Relaxed crystal structures

Hg2ZnTe3 (Cc), relaxed in r2SCAN+rVV10:
{"group": "Cc", "cell": {"a": 7.79, "b": 13.539, "c": 7.785, "beta": 109.25}, "sites": [["Hg", "4a", 0, 0.0847, 0], ["Hg", "4a", 0.0037, 0.2551, 0.4996], ["Zn", "4a", 0.0009, 0.42, 0.9984], ["Te", "4a", 0.1163, 0.4261, 0.3588], ["Te", "4a", 0.1212, 0.2603, 0.8824], ["Te", "4a", 0.1428, 0.0846, 0.3833]]}

CuCdAlTe3 (Cm), relaxed in r2SCAN+rVV10:
{"group": "Cm", "cell": {"a": 14.451, "b": 4.342, "c": 6.21, "beta": 115.33}, "sites": [["Cu", "2a", 0, 0, 0], ["Cd", "2a", 0.3326, 0, 0.3168], ["Al", "2a", 0.6598, 0, 0.6341], ["Te", "2a", 0.1513, 0, 0.8802], ["Te", "2a", 0.5046, 0, 0.2199], ["Te", "2a", 0.8347, 0, 0.606]]}

YAgTe2 (P-421m), relaxed in r2SCAN+rVV10:
{"group": "P-42_1m", "cell": {"a": 7.114, "c": 4.633}, "sites": [["Ag", "2a", 0, 0, 0], ["Y", "2c", 0, 0.5, 0.2001], ["Te", "4e", 0.2026, 0.7026, 0.7129]]}

YAgTe2 (P-421m), relaxed in HSEsol:
{"group": "P-42_1m", "cell": {"a": 7.02, "c": 4.653}, "sites": [["Ag", "2a", 0, 0, 0], ["Y", "2c", 0, 0.5, 0.1977], ["Te", "4e", 0.2017, 0.7017, 0.7119]]}

CdZn4Te4S (Imm2), relaxed in r2SCAN+rVV10:
{"group": "Imm2", "cell": {"a": 4.276, "b": 21.19, "c": 6.039}, "sites": [["Cd", "2a", 0, 0, 0], ["Zn", "4d", 0, 0.2031, 0.0543], ["Zn", "4d", 0, 0.4078, 0.0528], ["Te", "4d", 0, 0.1009, 0.3018], ["Te", "4d", 0, 0.3045, 0.3023], ["S", "2b", 0, 0.5, 0.2638]]}

CdZn4Te4S (I-4), relaxed in r2SCAN+rVV10:
{"group": "I-4", "cell": {"a": 9.504, "c": 6.021}, "sites": [["Cd", "2a", 0, 0, 0], ["Zn", "8g", 0.1816, 0.4079, 0.9749], ["Te", "8g", 0.1074, 0.2149, 0.2665], ["S", "2d", 0, 0.5, 0.75]]}

CdS (F-43m), relaxed in r2SCAN+rVV10:
{"group": "F-43m", "cell": {"a": 5.85}, "sites": [["Cd", "4a", 0, 0, 0], ["S", "4c", 0.25, 0.25, 0.25]]}

Cd2Zn2Te3Se (C2), relaxed in r2SCAN+rVV10:
{"group": "C2", "cell": {"a": 13.68, "b": 6.223, "c": 6.215, "beta": 116.54}, "sites": [["Cd", "4c", 0.1208, 0, 0.8609], ["Zn", "4c", 0.12, 0.4766, 0.3829], ["Te", "2a", 0, 0.711, 0], ["Te", "4c", 0.2501, 0.2364, 0.2751], ["Se", "2b", 0, 0.2624, 0.5]]}
